Relaxed structures from a DFT study of the aqueous equilibrium [Co(C6H4O2)(H2O)4] + C6H4O2²⁻ ⇌ [Co(C6H4O2)2]²⁻ + 4 H2O; ligand, in any protonation state: catecholate

They can include metastable forms and fragments. Learned potentials proposed many of the starting structures.

A dissolved species (12 C, 1 Co, 10 H and 5 O atoms, charge -2, quartet), relaxed in B3LYP-D4 in a continuum of water:
28
pbc="F F F"
Co 1.204 0.129 -0.408
O 0.972 -0.783 1.319
C 0.313 -1.935 1.467
C -0.875 -1.997 2.226
C -1.554 -3.201 2.445
C -1.059 -4.388 1.898
C 0.109 -4.352 1.126
C 0.795 -3.154 0.897
O 1.952 -3.192 0.173
H -1.249 -1.064 2.658
H -2.467 -3.207 3.046
H -1.575 -5.338 2.063
H 0.513 -5.268 0.684
O 1.688 2.052 -0.188
C 0.729 2.821 -0.722
C 0.781 4.223 -0.714
C -0.247 4.992 -1.286
C -1.343 4.358 -1.877
C -1.414 2.955 -1.897
C -0.398 2.169 -1.331
O -0.427 0.83 -1.33
H 1.645 4.71 -0.248
H -0.184 6.084 -1.265
H -2.148 4.948 -2.325
H -2.268 2.449 -2.358
O 2.337 -1.161 -1.358
H 2.084 -1.314 -2.279
H 2.086 -2.366 -0.416

A dissolved species (12 C, 1 Co, 10 H and 5 O atoms, charge -2, quartet), relaxed in B3LYP-D4 in a continuum of water:
28
pbc="F F F"
Co 0.525 0.009 -0.268
O 0.789 -0.729 1.549
C 0.369 -1.991 1.717
C 0.539 -2.691 2.92
C 0.085 -4.014 3.062
C -0.548 -4.649 1.992
C -0.73 -3.962 0.778
C -0.285 -2.64 0.614
O -0.436 -1.949 -0.52
H 1.038 -2.183 3.752
H 0.231 -4.539 4.011
H -0.906 -5.678 2.091
H -1.226 -4.453 -0.066
O 1.418 1.818 -0.276
C 0.588 2.735 -0.785
C 0.907 4.1 -0.864
C 0.002 5.028 -1.407
C -1.24 4.595 -1.879
C -1.579 3.232 -1.811
C -0.689 2.289 -1.274
O -0.97 0.983 -1.194
H 1.882 4.43 -0.491
H 0.274 6.086 -1.456
H -1.951 5.311 -2.302
H -2.55 2.883 -2.179
O 1.76 -1.229 -1.644
H 1.714 -0.948 -2.571
H 0.99 -1.843 -1.499

A dissolved species (12 C, 1 Co, 12 H and 6 O atoms, charge -2, quartet), relaxed in B3LYP-D4 in a continuum of water:
31
pbc="F F F"
Co 0.728 -0.052 -0.355
O -0.814 0.588 0.693
C -1.326 1.739 1.138
C -2.624 1.744 1.691
C -3.225 2.903 2.2
C -2.523 4.11 2.165
C -1.233 4.136 1.617
C -0.605 2.987 1.097
O 0.625 3.073 0.568
H -3.163 0.791 1.714
H -4.234 2.854 2.62
H -2.969 5.029 2.557
H -0.671 5.075 1.58
O 0.548 -1.144 -2.029
C 0.812 -2.435 -1.79
C 0.691 -3.436 -2.765
C 0.983 -4.779 -2.466
C 1.401 -5.13 -1.179
C 1.526 -4.14 -0.188
C 1.237 -2.795 -0.466
O 1.338 -1.817 0.439
H 0.364 -3.15 -3.77
H 0.883 -5.543 -3.242
H 1.63 -6.172 -0.938
H 1.851 -4.407 0.823
O 2.222 1.113 0.67
O 0.575 1.779 -1.662
H 2.369 0.766 1.563
H 0.602 2.426 -0.882
H 1.382 1.943 -2.172
H 1.621 1.943 0.772

A dissolved species (12 C, 1 Co, 10 H and 5 O atoms, charge -2, quartet), relaxed in B3LYP-D4 in a continuum of water:
28
pbc="F F F"
Co 1.926 -1.384 -0.595
O 0.401 -1.219 -1.892
C 0.157 0.072 -2.138
C -0.849 0.506 -3.019
C -1.079 1.873 -3.24
C -0.303 2.831 -2.582
C 0.711 2.419 -1.7
C 0.955 1.059 -1.47
O 1.913 0.627 -0.622
H -1.455 -0.249 -3.529
H -1.87 2.183 -3.929
H -0.478 3.897 -2.749
H 1.329 3.156 -1.177
O 1.074 0.877 1.84
C 0.103 -0.048 2.125
C -1.057 0.381 2.776
C -2.063 -0.524 3.14
C -1.903 -1.879 2.838
C -0.745 -2.318 2.187
C 0.291 -1.431 1.823
O 1.408 -1.878 1.247
H -1.16 1.447 2.996
H -2.961 -0.167 3.65
H -2.679 -2.601 3.108
H -0.609 -3.378 1.954
O 3.349 -2.519 -1.251
H 1.447 0.746 0.913
H 4.148 -2.476 -0.705

A dissolved species (12 C, 1 Co, 8 H and 4 O atoms, charge -2, quartet), relaxed in B3LYP-D4 in a continuum of water:
25
pbc="F F F"
Co -0.012 -0.007 -0.001
O 0.104 -1.746 -0.956
C 0.588 -1.546 -2.191
C 0.798 -2.587 -3.108
C 1.304 -2.329 -4.393
C 1.606 -1.018 -4.773
C 1.404 0.038 -3.868
C 0.9 -0.2 -2.581
O 0.692 0.777 -1.685
H 0.558 -3.61 -2.801
H 1.46 -3.156 -5.091
H 2.001 -0.809 -5.771
H 1.639 1.068 -4.155
O 0.843 0.356 1.754
C -0.08 0.806 2.617
C 0.219 1.152 3.943
C -0.783 1.617 4.813
C -2.099 1.739 4.358
C -2.417 1.398 3.033
C -1.431 0.934 2.149
O -1.689 0.6 0.876
H 1.252 1.053 4.29
H -0.527 1.881 5.843
H -2.885 2.099 5.029
H -3.445 1.49 2.666

A dissolved species (12 C, 1 Co, 10 H and 5 O atoms, charge -2, quartet), relaxed in B3LYP-D4 in a continuum of water:
28
pbc="F F F"
Co -1.005 -0.147 -0.93
O -0.54 -1.822 -0.004
C 0.695 -2.328 -0.035
C 1.48 -2.4 1.136
C 2.756 -2.972 1.139
C 3.29 -3.49 -0.044
C 2.538 -3.418 -1.224
C 1.262 -2.844 -1.24
O 0.562 -2.841 -2.414
H 1.049 -2 2.058
H 3.329 -3.014 2.07
H 4.284 -3.943 -0.057
H 2.938 -3.811 -2.163
O -2.59 0.76 -0.13
C -2.222 1.947 0.373
C -3.118 2.811 1.022
C -2.69 4.046 1.538
C -1.352 4.43 1.407
C -0.44 3.579 0.759
C -0.847 2.342 0.237
O -0.01 1.504 -0.389
H -4.163 2.501 1.12
H -3.407 4.702 2.04
H -1.01 5.389 1.806
H 0.61 3.871 0.651
O -0.888 -0.743 -2.793
H -0.493 -0.102 -3.401
H -0.018 -2.009 -2.533

A dissolved species (12 C, 1 Co, 10 H and 5 O atoms, charge -2, quartet), relaxed in B3LYP-D4 in a continuum of water:
28
pbc="F F F"
Co 0.269 0.462 -0.176
O -1.491 0.044 -1.054
C -1.321 -0.14 -2.368
C -2.368 -0.493 -3.234
C -2.145 -0.671 -4.61
C -0.861 -0.496 -5.135
C 0.202 -0.144 -4.285
C 0 0.038 -2.907
O 0.981 0.373 -2.063
H -3.37 -0.628 -2.812
H -2.977 -0.948 -5.264
H -0.678 -0.635 -6.204
H 1.21 -0.006 -4.688
O -0.655 0.741 1.795
C 0.143 0.193 2.715
C -0.113 0.252 4.095
C 0.759 -0.34 5.026
C 1.906 -1.002 4.582
C 2.182 -1.073 3.205
C 1.325 -0.487 2.262
O 1.56 -0.536 0.943
H -1.014 0.773 4.435
H 0.534 -0.279 6.094
H 2.591 -1.465 5.298
H 3.079 -1.588 2.845
O 0.456 2.601 0.413
H -0.126 3.2 -0.081
H -0.082 2.255 1.175

A dissolved species (12 C, 1 Co, 10 H and 5 O atoms, charge -2, quartet), relaxed in B3LYP-D4 in a continuum of water:
28
pbc="F F F"
Co -0.733 0.341 2.355
O 1.144 -0.195 1.923
C 1.136 -1.281 1.143
C 2.311 -1.888 0.669
C 2.258 -3.02 -0.16
C 1.024 -3.564 -0.526
C -0.163 -2.975 -0.059
C -0.128 -1.848 0.771
O -1.247 -1.247 1.227
H 3.274 -1.455 0.957
H 3.188 -3.472 -0.518
H 0.977 -4.444 -1.173
H -1.137 -3.389 -0.337
O -1.378 1.914 1.323
C -0.992 2.113 0.063
C -0.177 3.212 -0.288
C 0.197 3.465 -1.611
C -0.231 2.614 -2.634
C -1.026 1.506 -2.313
C -1.405 1.245 -0.993
O -2.225 0.174 -0.744
H 0.148 3.878 0.517
H 0.824 4.332 -1.84
H 0.053 2.801 -3.673
H -1.368 0.82 -3.093
O -1.304 0.712 4.166
H -1.908 -0.345 0.058
H -1.113 -0.003 4.789

A dissolved species with 12 outer waters (12 C, 1 Co, 32 H and 16 O atoms, charge -2, quartet), relaxed in B3LYP-D4 in a continuum of water:
61
pbc="F F F"
Co 0.129 0.461 -0.044
O 0.337 -1.143 -1.193
C 0.94 -0.804 -2.353
C 1.201 -1.73 -3.369
C 1.831 -1.323 -4.556
C 2.202 0.014 -4.729
C 1.946 0.952 -3.717
C 1.319 0.558 -2.529
O 1.049 1.419 -1.523
H 0.905 -2.772 -3.22
H 2.028 -2.056 -5.342
H 2.692 0.334 -5.652
H 2.231 2.001 -3.84
O 0.759 0.563 1.835
C -0.246 0.97 2.64
C -0.087 1.153 4.019
C -1.167 1.579 4.807
C -2.411 1.824 4.218
C -2.583 1.644 2.837
C -1.513 1.22 2.042
O -1.623 1.03 0.706
H 0.892 0.958 4.467
H -1.03 1.718 5.882
H -3.255 2.155 4.83
H -3.551 1.831 2.363
O -2.798 2.9 -0.748
H -2.371 2.226 -0.142
H -3.144 3.594 -0.167
O 4.677 -0.259 2.128
H 5.219 -0.144 2.923
H 4.17 0.592 2.035
O 3.104 2.907 -0.719
H 2.325 2.382 -1.058
H 2.831 3.833 -0.791
O -0.974 -4.225 0.602
H -0.051 -3.873 0.588
H -1.444 -3.642 -0.043
O -2.011 -2.484 -1.284
H -2.646 -1.843 -0.883
H -1.152 -1.989 -1.312
O -4.677 1.277 -1.926
H -4.377 1.098 -2.83
H -4.028 1.933 -1.567
O -3.645 -0.601 -0.085
H -2.916 -0.02 0.251
H -4.086 -0.042 -0.762
O 3.091 1.93 1.88
H 2.216 1.462 1.897
H 3.137 2.326 0.978
O 1.523 -3.066 0.314
H 1.814 -2.58 1.123
H 1.138 -2.363 -0.268
O -0.498 3.548 -2.26
H 0.082 2.788 -2.011
H -1.323 3.389 -1.755
O 2.228 -1.59 2.545
H 3.14 -1.236 2.45
H 1.656 -0.806 2.34
O -0.987 -6.777 -0.379
H -0.983 -5.857 -0.009
H -1.239 -7.341 0.367

A dissolved species with 12 outer waters (12 C, 1 Co, 32 H and 16 O atoms, charge -2, quartet), relaxed in B3LYP-D4 in a continuum of water:
61
pbc="F F F"
Co 0.015 0.293 -0.361
O -0.137 -1.325 -1.505
C 0.552 -1.138 -2.655
C 0.676 -2.131 -3.632
C 1.405 -1.883 -4.806
C 2.013 -0.64 -5.003
C 1.894 0.365 -4.03
C 1.169 0.13 -2.855
O 1.01 1.063 -1.893
H 0.196 -3.099 -3.464
H 1.496 -2.667 -5.562
H 2.583 -0.443 -5.915
H 2.363 1.342 -4.172
O 0.742 0.199 1.483
C -0.077 0.846 2.336
C 0.198 0.97 3.704
C -0.69 1.655 4.546
C -1.856 2.224 4.023
C -2.142 2.108 2.655
C -1.265 1.424 1.804
O -1.499 1.276 0.48
H 1.113 0.521 4.1
H -0.465 1.744 5.612
H -2.549 2.759 4.677
H -3.051 2.545 2.233
O 2.813 2.608 -0.61
H 2.223 2.047 -1.174
H 3.131 1.989 0.089
O -0.394 3.207 -2.86
H -1.06 3.368 -2.155
H 0.134 2.447 -2.515
O 3.358 0.896 1.492
H 3.787 0.029 1.322
H 2.395 0.664 1.551
O 0.392 -3.595 -0.114
H 0.239 -2.784 -0.665
H -0.516 -3.845 0.171
O -3.602 -0.409 0.283
H -3.36 -1.016 -0.452
H -2.873 0.261 0.295
O -2.249 3.516 -0.759
H -1.921 4.237 -0.201
H -1.992 2.684 -0.271
O -2.666 -1.932 2.352
H -3.065 -1.343 1.66
H -3.357 -2.039 3.022
O -2.634 -2.215 -1.611
H -1.689 -1.891 -1.66
H -2.932 -2.328 -2.525
O 4.175 -1.766 1.062
H 3.282 -2.044 1.403
H 4.81 -2.116 1.704
O 1.663 -2.304 1.952
H 1.294 -1.39 1.851
H 1.205 -2.826 1.247
O 0.944 3.929 0.982
H 1.592 3.453 0.408
H 0.465 3.228 1.449
O -2.308 -4.007 0.517
H -2.533 -3.493 -0.289
H -2.446 -3.359 1.247

A dissolved species with 12 outer waters (12 C, 1 Co, 34 H and 17 O atoms, charge -2, quartet), relaxed in B3LYP-D4 in a continuum of water:
64
pbc="F F F"
Co -0.075 0.482 -0.209
O 0.89 -0.613 1.247
C 0.001 -1.311 1.977
C 0.35 -2.009 3.141
C -0.62 -2.726 3.86
C -1.946 -2.749 3.418
C -2.308 -2.056 2.251
C -1.351 -1.336 1.524
O -1.638 -0.681 0.383
H 1.39 -1.988 3.478
H -0.332 -3.266 4.766
H -2.704 -3.305 3.975
H -3.34 -2.068 1.891
O 0.556 2.309 0.311
C -0.036 3.334 -0.335
C 0.305 4.671 -0.106
C -0.345 5.705 -0.802
C -1.342 5.397 -1.731
C -1.693 4.058 -1.97
C -1.054 3.014 -1.284
O -1.341 1.721 -1.473
H 1.087 4.896 0.625
H -0.068 6.745 -0.612
H -1.853 6.196 -2.276
H -2.473 3.808 -2.696
O 0.836 -0.191 -1.981
H 0.285 0.042 -2.773
H 0.962 -1.179 -2.006
O 3.263 2.192 0.413
H 3.451 1.462 -0.221
H 2.278 2.301 0.359
O 4.474 -1.68 2.54
H 5.381 -1.42 2.319
H 3.974 -0.827 2.621
O -2.931 -1.307 -3.309
H -3.7 -1.574 -3.834
H -3.284 -0.722 -2.582
O -1.585 -2.762 -1.341
H -2.045 -2.434 -2.145
H -1.611 -1.977 -0.73
O 2.847 -2.116 0.274
H 3.496 -2.154 1.009
H 2.1 -1.569 0.651
O 0.647 2.443 3.022
H 0.564 2.439 2.033
H 1.401 1.841 3.168
O 1.117 -2.865 -1.871
H 0.173 -2.964 -1.597
H 1.656 -2.884 -1.056
O -3.566 0.306 -1.222
H -2.866 0.994 -1.398
H -3.109 -0.205 -0.512
O 2.862 0.539 2.626
H 3.167 1.173 1.935
H 2.111 0.073 2.16
O 3.579 0.034 -1.349
H 2.696 0.131 -1.761
H 3.449 -0.756 -0.772
O -2.894 -4.81 -0.052
H -3.037 -5.495 -0.722
H -2.44 -4.078 -0.538
O -0.952 0.658 -3.844
H -1.624 -0.056 -3.859
H -1.182 1.168 -3.012

A dissolved species with 12 outer waters (12 C, 1 Co, 34 H and 17 O atoms, charge -2, quartet), relaxed in B3LYP-D4 in a continuum of water:
64
pbc="F F F"
Co 0.321 -0.217 0.043
O 1.037 -1.186 1.646
C 0.46 -2.393 1.855
C 0.884 -3.266 2.861
C 0.25 -4.508 3.044
C -0.813 -4.87 2.213
C -1.248 -4.001 1.199
C -0.627 -2.756 1
O -0.99 -1.887 0.06
H 1.718 -2.967 3.502
H 0.592 -5.182 3.834
H -1.313 -5.834 2.349
H -2.081 -4.282 0.548
O 1.392 1.515 -0.056
C 0.605 2.544 -0.423
C 1.099 3.836 -0.647
C 0.235 4.879 -1.014
C -1.134 4.635 -1.16
C -1.644 3.345 -0.941
C -0.791 2.296 -0.575
O -1.23 1.036 -0.378
H 2.172 4.016 -0.527
H 0.637 5.881 -1.185
H -1.812 5.444 -1.446
H -2.711 3.138 -1.056
O 0.993 -1.146 -1.769
H 0.799 -0.525 -2.529
H 0.376 -1.891 -1.866
O -5 -0.765 -0.454
H -5.08 -0.109 -1.181
H -4.415 -0.315 0.202
O 1.342 0.211 3.875
H 1.986 -0.27 4.416
H 1.226 -0.351 3.053
O 4.84 1.079 1.355
H 4.609 1.178 0.402
H 4.084 1.526 1.809
O 3.729 -1.509 1.387
H 2.757 -1.356 1.514
H 4.14 -0.616 1.455
O -2.922 -2.26 -1.685
H -2.195 -2.186 -0.995
H -3.704 -1.852 -1.25
O -3.251 0.524 1.269
H -2.495 0.765 0.66
H -3.611 1.37 1.572
O 2.508 2.2 2.32
H 2.131 1.552 2.958
H 2.086 1.953 1.455
O -2.272 0.236 -2.68
H -1.93 0.547 -1.792
H -2.473 -0.717 -2.503
O 3.788 1.211 -1.246
H 3.828 0.242 -1.402
H 2.887 1.355 -0.847
O 3.716 -1.632 -1.381
H 2.756 -1.573 -1.576
H 3.754 -1.669 -0.393
O -4.842 1.156 -2.52
H -5.308 0.95 -3.344
H -3.904 0.873 -2.675
O 0.259 0.609 -3.648
H -0.699 0.505 -3.413
H 0.501 1.482 -3.3
